Relaxed surfaces of Y3S4 (P63/m)

Miller indices refer to the conventional cell with roughly a = 10.5 Å, c = 3.9 Å. A slab's termination, or an adsorbate's site, needn't be the most stable one. Unless it was free, the lattice is the bulk crystal's, which may come from another functional.

A (0001) slab (24 S and 18 Y atoms), relaxed in r2SCAN:
42
Lattice="10.8 0 0 -5.4 9.3531 0 0 0 25.1899" pbc="T T F"
S -1.645 3.858 7.36
S 2.882 5.999 7.36
S -1.237 8.849 7.36
S 5.4 3.118 7.84
Y 0.853 4.39 7.93
Y -2.025 6.419 7.93
Y 1.171 7.897 7.93
Y 4.39 1.255 9.415
Y 7.518 3.174 9.415
Y 4.292 4.924 9.415
S 7.086 0.444 9.701
S 2.242 2.995 9.701
S 6.873 5.914 9.701
S 0 6.235 9.773
S 5.4 3.118 11.502
S -1.538 3.558 11.527
S 3.088 6.242 11.527
S -1.55 8.906 11.527
Y 1.032 4.407 11.679
Y -2.099 6.256 11.679
Y 1.067 8.043 11.679
Y 4.333 1.31 13.511
Y 7.499 3.097 13.511
Y 4.368 4.946 13.511
S 6.95 0.447 13.663
S 2.312 3.111 13.663
S 6.938 5.795 13.663
S 0 6.235 13.688
S 5.4 3.118 15.417
S -1.473 3.439 15.489
S 3.158 6.358 15.489
S -1.686 8.909 15.489
Y 1.108 4.429 15.774
Y -2.118 6.179 15.774
Y 1.01 8.098 15.774
Y 4.229 1.456 17.26
Y 7.425 2.934 17.26
Y 4.547 4.963 17.26
S 0 6.235 17.35
S 6.637 0.504 17.83
S 2.518 3.354 17.83
S 7.045 5.495 17.83

A (10-10) slab (16 S and 12 Y atoms), relaxed in r2SCAN with the first 14 atoms held:
28
Lattice="3.956 0 0 0 10.8 0 0 0 32.2434" pbc="T T F"
Y 0.989 1.043 12.602
S 0.989 9.218 13.472
S 2.967 1.582 14.37
Y 2.967 9.758 15.24
S 0.989 0 17.039
Y 2.967 2.079 17.035
S 2.967 7.698 17.003
S 0.989 3.88 17.452
Y 0.989 6.436 18.354
Y 2.967 9.764 18.841
S 2.967 1.52 19.743
Y 0.989 3.321 20.16
S 2.967 5.4 20.157
S 0.989 8.502 20.192
S 2.967 2.097 7.621
S 0.989 5.466 7.724
Y 2.967 7.312 7.886
S 0.989 9.152 8.114
Y 0.989 0.96 8.905
Y 2.967 4.201 9.246
S 2.967 6.836 10.491
S 0.989 3.027 10.74
S 2.967 10.72 10.838
Y 0.989 8.642 10.853
Y 0.989 6.456 22.01
S 0.989 3.83 22.825
S 2.967 6.911 23.757
Y 2.967 4.491 24.596

A (11-20) slab (16 S and 12 Y atoms), relaxed in r2SCAN:
28
Lattice="3.956 0 0 0 18.7062 0 0 0 26.1" pbc="T T F"
S 0.989 12.335 7.778
Y 2.967 10.607 8.726
S 0.989 8.755 8.826
Y 2.967 13.966 8.795
S 0.989 3.928 9.29
S 0.989 15.583 9.831
Y 0.989 6.439 10.043
S 2.967 12.278 10.866
Y 2.967 3.253 10.963
S 2.967 0.522 11.497
S 2.967 6.044 11.685
Y 0.989 13.807 11.941
Y 0.989 17.386 11.932
S 2.967 15.556 12.994
S 0.989 3.15 13.106
Y 2.967 1.321 14.168
Y 2.967 4.899 14.159
S 0.989 12.662 14.415
S 0.989 18.184 14.603
Y 0.989 15.453 15.137
S 0.989 6.429 15.234
Y 2.967 12.267 16.057
S 2.967 3.124 16.269
S 2.967 14.778 16.81
Y 0.989 4.74 17.306
S 2.967 9.952 17.274
Y 0.989 8.099 17.374
S 2.967 6.371 18.322

A (20-21) slab (32 S and 24 Y atoms), relaxed in r2SCAN with the first 19 atoms held:
56
Lattice="10.8 0 0 5.4 12.2507 0 0 0 27.8306" pbc="T T F"
Y 15.164 12.06 11.733
Y 3.321 2.094 12.391
S 8.502 2.118 12.371
Y 7.479 10.681 12.899
S 13.098 10.656 12.92
Y 6.436 0.715 13.558
S 3.818 6.683 13.691
S 5.4 3.368 13.904
S 3.88 0.026 14.14
Y 4.358 9.311 14.059
S 1.52 3.052 14.171
Y 6.443 6.019 14.252
S 5.4 11.961 14.407
S 6.982 8.646 14.62
Y 9.764 2.364 14.753
Y 3.321 4.648 15.412
S 8.502 4.673 15.391
Y 2.079 0.985 15.92
S 7.698 0.961 15.94
S 3.891 1.805 7.66
S 10.777 10.772 8.032
S 6.79 10.136 8.1
Y 4.671 4.278 8.217
Y 6.339 0.953 8.397
S 5.262 6.883 8.365
S 7.081 3.508 8.643
Y 4.315 9.478 8.833
Y 8.574 11.807 9.107
S 13.9 11.816 9.354
Y 7.292 8.187 9.837
S 13.062 8.092 9.856
Y 11.77 10.274 10.483
S 3.86 4.149 10.697
S 5.384 0.795 10.912
Y 4.265 6.807 11.034
S 9.169 9.71 11.028
S 1.536 0.496 11.152
Y 6.504 3.513 11.278
S 5.374 9.406 11.398
S 6.97 6.147 11.604
Y 6.418 3.248 16.574
S 5.37 5.936 16.847
S 14.668 9.381 16.796
Y 15.297 11.966 16.989
S 12.215 5.702 17.105
S 3.843 2.618 17.198
Y 6.592 8.648 17.317
S 10.824 2.323 17.433
S 6.95 11.265 17.695
Y 9.589 4.907 17.816
Y 3.345 7.173 18.145
S 8.339 7.165 18.716
Y 2.031 3.728 18.76
S 7.572 3.546 18.952
Y 6.216 5.726 19.409
S 3.629 5.414 20.137

A (10-11) slab (24 S and 18 Y atoms), relaxed in r2SCAN:
42
Lattice="10.8 0 0 5.4 10.1553 0 0 0 25.6232" pbc="T T F"
S 6.965 6.866 7.617
S 10.798 7.706 7.848
S 3.775 0.701 8.443
Y 4.475 6.447 8.387
S 13.251 4.763 8.601
Y 11.651 9.957 8.882
Y 7.402 4.76 9.134
Y 8.576 8.349 9.187
S 13.926 8.467 9.449
Y 4.204 3.049 9.585
S 6.929 2.243 9.775
Y 11.879 6.574 9.994
S 9.275 5.91 10.587
S 5.406 5.563 10.786
S 10.794 9.13 11.272
S 6.934 8.782 11.383
Y 4.351 8.039 11.806
S 3.798 2.305 12.129
Y 6.421 1.465 12.376
S 13.111 6.302 12.465
Y 7.496 6.359 12.558
Y 8.704 9.961 13.065
Y 4.379 4.7 13.247
S 13.889 10.017 13.158
S 7.002 3.859 13.494
Y 11.849 8.281 13.818
S 9.266 7.538 14.24
S 5.406 7.189 14.351
S 5.394 0.601 14.837
S 1.525 0.254 15.036
Y 15.121 9.746 15.629
S 3.871 3.921 15.848
Y 6.596 3.115 16.038
S 13.074 7.852 16.174
Y 7.625 7.971 16.436
Y 3.398 1.404 16.489
Y 4.549 6.363 16.741
S 8.349 1.401 17.022
S 7.025 5.463 17.18
Y 11.725 9.872 17.236
S 5.402 8.614 17.775
S 9.235 9.453 18.006

A (21-31) slab (32 S and 24 Y atoms), relaxed in r2SCAN:
56
Lattice="11.5018 0 0 2.3493 13.1803 0 0 0 25.2635" pbc="T T F"
S 3.251 1.253 7.926
Y 5.78 5.992 7.91
S 4.033 10.251 8.184
Y 3.141 3.866 8.272
S 11.28 10.996 8.316
S 3.293 6.669 8.433
Y 13.131 9.156 8.437
S 11.233 7.383 9.022
S 7.083 7.84 9.107
S 7.722 11.64 9.052
Y 9.345 9.335 9.203
Y 5.545 1.163 9.303
S 5.626 3.858 9.381
Y 5.051 12.29 9.471
Y 4.701 8.561 10.17
S 1.895 3.87 10.588
Y 1.631 6.58 10.773
Y 11.842 11.74 10.824
S 7.634 0.519 10.931
S 2.77 12.998 10.873
S 2.007 9.389 11.13
S 4.049 1.015 11.543
S 9.879 9.959 11.713
S 5.59 10.621 11.707
Y 4.356 3.891 11.846
Y 7.986 11.884 11.796
S 4.149 6.585 12.003
Y 1.414 1.867 12.366
Y 3.285 11.219 12.897
S 12.051 6.501 13.26
Y 11.844 9.195 13.417
Y 8.215 1.202 13.468
S 10.61 2.465 13.556
S 6.321 3.127 13.55
S 12.152 12.071 13.72
S 2.692 3.697 14.134
S 8.566 12.567 14.333
S 1.929 0.088 14.391
Y 4.358 1.346 14.439
Y 3.068 6.506 14.491
S 2.803 9.217 14.675
Y 11.499 4.525 15.093
Y 11.149 0.796 15.792
S 10.575 9.228 15.883
Y 10.656 11.923 15.961
Y 6.855 3.751 16.061
S 8.478 1.446 16.212
S 9.118 5.246 16.157
S 4.967 5.703 16.241
Y 3.069 3.93 16.827
S 1.405 6.417 16.831
S 4.92 2.09 16.947
Y 13.059 9.22 16.991
S 0.666 2.835 17.079
S 12.95 11.833 17.338
Y 10.421 7.094 17.353

A (12-30) slab (24 S and 18 Y atoms), relaxed in r2SCAN with the first 17 atoms held:
42
Lattice="3.956 0 0 0 28.5742 0 0 0 27.4369" pbc="T T F"
Y 0.989 24.568 11.686
Y 2.967 6.048 11.862
S 2.967 26.533 12.364
Y 2.967 2.513 12.549
Y 2.967 13.891 12.68
S 2.967 16.655 12.717
S 0.989 7.613 12.846
S 0.989 0.878 13.413
S 2.967 11.368 13.671
S 2.967 4.633 14.238
S 0.989 24.165 14.367
Y 0.989 26.93 14.404
Y 0.989 9.733 14.535
S 0.989 14.287 14.72
Y 0.989 6.199 15.222
Y 2.967 16.253 15.397
S 2.967 8.164 15.899
S 0.989 22.272 7.882
Y 2.967 24.066 8.561
Y 2.967 20.76 9.151
S 0.989 25.837 9.262
S 0.989 18.947 9.547
S 2.967 1.124 10.219
S 0.989 14.171 10.86
S 2.967 22.835 10.933
Y 0.989 28.132 10.898
Y 0.989 16.778 11.035
S 0.989 4.264 11.304
Y 2.967 24.038 16.043
Y 2.967 12.771 16.142
S 0.989 17.977 16.139
S 2.967 26.633 16.233
S 0.989 11.1 16.95
S 2.967 21.864 17.523
S 2.967 14.954 17.821
S 0.989 5.813 17.909
Y 0.989 20.05 17.921
Y 0.989 8.565 17.997
Y 0.989 16.746 18.514
S 2.967 18.539 19.184
Y 2.967 5.866 19.802
S 2.967 8.429 19.794

A (21-30) slab (24 S and 18 Y atoms), relaxed in r2SCAN with the first 18 atoms held:
42
Lattice="3.956 0 0 0 28.5742 0 0 0 27.1008" pbc="T T F"
S 0.989 20.41 11.382
Y 2.967 18.447 12.066
Y 0.989 13.898 12.246
S 0.989 16.609 12.261
Y 0.989 2.508 12.38
Y 2.967 21.984 12.74
S 2.967 7.884 12.859
Y 2.967 10.594 12.875
Y 0.989 6.045 13.055
S 2.967 4.082 13.739
S 2.967 13.148 13.936
S 0.989 23.072 14.235
S 2.967 19.789 14.421
S 0.989 1.139 14.72
S 0.989 10.205 14.917
Y 2.967 8.242 15.601
Y 0.989 3.693 15.781
S 0.989 6.403 15.796
S 0.989 21.907 7.779
S 0.989 1.887 8
S 0.989 26.753 8.293
Y 2.967 0.008 8.588
Y 0.989 24.234 8.99
Y 2.967 3.279 9.318
S 2.967 18.138 9.291
Y 2.967 20.921 9.294
Y 0.989 16.24 9.66
S 2.967 14.493 10.233
S 2.967 23.533 10.536
S 0.989 4.643 10.655
S 2.967 1.214 11.027
S 0.989 11.375 11.329
Y 0.989 21.061 15.885
Y 2.967 0.338 16.218
Y 2.967 11.81 16.297
Y 0.989 24.417 16.594
S 2.967 26.291 16.76
S 2.967 22.517 17.18
S 2.967 2.701 17.343
S 0.989 12.809 17.823
S 2.967 9.582 17.967
Y 0.989 10.798 19.391
